Relaxed surfaces of CsF (Fm-3m)

Miller indices refer to the conventional cell with roughly a = 6.0 Å. A slab's termination, or an adsorbate's site, needn't be the most stable one. Unless it was free, the lattice is the bulk crystal's, which may come from another functional.

A (100) slab (5 Cs and 5 F atoms), relaxed in r2SCAN+rVV10:
10
Lattice="4.2097 0 0 0 4.2097 0 0 0 28.2868" pbc="T T F"
Cs 0 0 8.193
F 2.105 2.105 8.27
F 0 0 11.132
Cs 2.105 2.105 11.177
Cs 0 0 14.143
F 2.105 2.105 14.143
Cs 2.105 2.105 17.11
F 0 0 17.155
F 2.105 2.105 20.017
Cs 0 0 20.094

A (110) slab (14 Cs and 14 F atoms), relaxed in r2SCAN+rVV10:
28
Lattice="5.9534 0 0 0 8.4194 0 0 0 31.1139" pbc="T T F"
Cs 0 0.011 8.299
F 2.977 0.011 8.425
Cs 2.977 2.078 10.337
Cs 2.977 6.334 10.309
F 0 6.455 10.335
F 0 1.97 10.351
Cs 0 4.216 12.297
F 2.977 4.227 12.382
F 2.977 8.399 12.359
Cs 0 8.412 12.496
Cs 2.977 2.123 14.495
F 0 2.154 14.511
F 0 6.268 14.54
Cs 2.977 6.295 14.505
Cs 0 0.019 16.609
F 2.977 0.047 16.574
Cs 0 4.192 16.619
F 2.977 4.16 16.603
Cs 2.977 6.322 18.618
F 0 2.088 18.732
Cs 2.977 2.099 18.817
F 0 6.335 18.755
Cs 0 4.236 20.776
F 2.977 4.345 20.763
F 2.977 8.279 20.779
Cs 0 8.4 20.805
F 0 6.304 22.689
Cs 2.977 6.303 22.815

A (210) slab (12 Cs and 12 F atoms), relaxed in r2SCAN+rVV10:
24
Lattice="5.9534 0 0 -2.9767 6.6561 0 0 0 31.0234" pbc="T T F"
Cs 0 0.132 8.208
F 2.977 0.153 8.349
F 0 2.545 9.637
Cs 2.977 2.668 9.586
F 2.977 5.397 10.745
Cs 0 5.284 10.776
F 2.977 1.345 12.171
Cs 0 1.305 12.26
F 0 3.999 13.52
Cs 2.977 4.023 13.477
Cs 0 6.649 14.838
F 2.977 6.622 14.921
F 2.977 2.697 16.102
Cs 0 2.67 16.185
F 0 5.32 17.503
Cs 2.977 5.296 17.546
Cs 2.977 1.358 18.763
F 0 1.318 18.852
Cs 0 4.034 20.247
F 2.977 3.921 20.279
F 2.977 0.118 21.387
Cs 2.977 6.651 21.438
F 0 2.509 22.674
Cs 2.977 2.531 22.815

A (311) slab (18 Cs and 18 F atoms), relaxed in r2SCAN+rVV10:
36
Lattice="7.2914 0 0 2.4305 8.0609 0 0 0 32.5351" pbc="T T F"
Cs 2.772 8.057 8.315
F 2.572 1.225 9.214
F 3.773 5.707 9.219
Cs 4.713 3.034 9.925
Cs 6.212 6.865 10.124
F 6.161 0.422 10.692
F 7.196 4.321 11.015
Cs 1.219 1.868 11.765
Cs 2.401 5.825 11.777
F 3.67 3.297 12.647
F 4.883 7.313 12.667
Cs 4.884 0.75 13.539
Cs 6.066 4.748 13.633
F 7.288 2.179 14.498
F 8.505 6.252 14.48
Cs 2.422 3.658 15.366
Cs 3.659 7.697 15.351
F 3.646 1.099 16.268
F 4.861 5.13 16.268
Cs 6.063 2.562 17.184
Cs 7.299 6.601 17.169
F 7.295 0.019 18.037
F 1.217 4.007 18.055
Cs 3.656 5.512 18.902
Cs 2.408 1.448 18.996
F 4.839 2.947 19.868
F 6.052 6.962 19.888
Cs 6.073 0.33 20.77
Cs 7.32 4.435 20.758
F 2.526 5.939 21.52
F 1.131 1.776 21.843
Cs 3.509 3.394 22.411
Cs 5.009 7.225 22.611
F 4.72 0.973 23.321
F 5.949 4.552 23.316
Cs 6.95 2.202 24.22

A (210) slab (24 Cs and 24 F atoms), relaxed in r2SCAN+rVV10:
48
Lattice="5.9534 0 0 0 13.3122 0 0 0 32.3546" pbc="T T F"
Cs 0 0.228 8.188
F 2.977 0.258 8.341
Cs 0 9.351 9.526
F 0 2.66 9.608
Cs 2.977 2.781 9.599
F 2.977 9.375 9.705
F 0 11.987 10.637
Cs 2.977 12.022 10.773
Cs 0 5.269 10.91
F 2.977 5.269 11.078
F 0 8.008 12.044
Cs 0 1.298 12.207
F 2.977 1.395 12.195
Cs 2.977 7.966 12.172
Cs 0 10.676 13.426
F 0 3.984 13.491
F 2.977 10.682 13.522
Cs 2.977 3.973 13.651
Cs 0 6.675 14.791
F 0 13.289 14.841
Cs 2.977 0.002 14.851
F 2.977 6.655 14.94
F 0 9.364 16.046
Cs 2.977 9.341 16.15
Cs 0 2.64 16.205
F 2.977 2.617 16.308
F 0 5.326 17.414
Cs 0 11.979 17.504
F 2.977 12.004 17.513
Cs 2.977 5.305 17.564
Cs 0 8.008 18.704
F 0 1.299 18.832
Cs 2.977 1.304 18.928
F 2.977 7.997 18.864
Cs 2.977 10.683 20.148
Cs 0 4.015 20.183
F 0 10.585 20.159
F 2.977 3.973 20.31
F 0 6.712 21.277
Cs 2.977 6.711 21.445
Cs 0 13.271 21.581
F 2.977 13.306 21.718
F 0 2.606 22.65
F 2.977 9.321 22.747
Cs 2.977 2.63 22.828
Cs 0 9.2 22.756
F 0 11.723 24.013
Cs 2.977 11.753 24.166

A (110) slab (7 Cs and 7 F atoms), relaxed in r2SCAN+rVV10:
14
Lattice="4.2097 0 0 0 5.9534 0 0 0 29.009" pbc="T T F"
Cs 0 0 8.236
F 0 2.977 8.376
F 2.105 0 10.181
Cs 2.105 2.977 10.292
Cs 0 0 12.393
F 0 2.977 12.446
F 2.105 0 14.505
Cs 2.105 2.977 14.505
Cs 0 0 16.616
F 0 2.977 16.563
Cs 2.105 2.977 18.717
F 2.105 0 18.828
F 0 2.977 20.633
Cs 0 0 20.773

A (111) slab (10 Cs and 10 F atoms), relaxed in r2SCAN+rVV10:
20
Lattice="4.2097 0 0 0 7.2914 0 0 0 33.5659" pbc="T T F"
Cs 0 7.095 8.432
F 2.105 0.953 9.756
F 0 5.025 10.064
Cs 0 2.482 11.46
Cs 2.105 6.047 11.793
F 2.105 3.574 13.313
F 0 0.062 13.373
Cs 2.105 1.232 15.059
Cs 0 4.841 15.074
F 0 2.43 16.783
F 2.105 6.076 16.783
Cs 0 0.02 18.492
Cs 2.105 3.629 18.507
F 0 4.799 20.193
F 2.105 1.287 20.253
Cs 2.105 6.105 21.772
Cs 0 2.378 22.105
F 0 7.128 23.502
F 2.105 3.908 23.81
Cs 0 5.057 25.134

A (100) slab (7 Cs and 7 F atoms), relaxed in r2SCAN+rVV10 with the first 6 atoms held:
14
Lattice="4.2097 0 0 0 4.2097 0 0 0 34.2402" pbc="T T F"
Cs 0 0 14.143
F 2.105 2.105 14.143
F 0 0 17.12
Cs 2.105 2.105 17.12
Cs 0 0 20.097
F 2.105 2.105 20.097
Cs 0 0 8.193
F 2.105 2.105 8.27
F 0 0 11.132
Cs 2.105 2.105 11.177
F 0 0 23.108
Cs 2.105 2.105 23.063
Cs 0 0 26.047
F 2.105 2.105 25.97
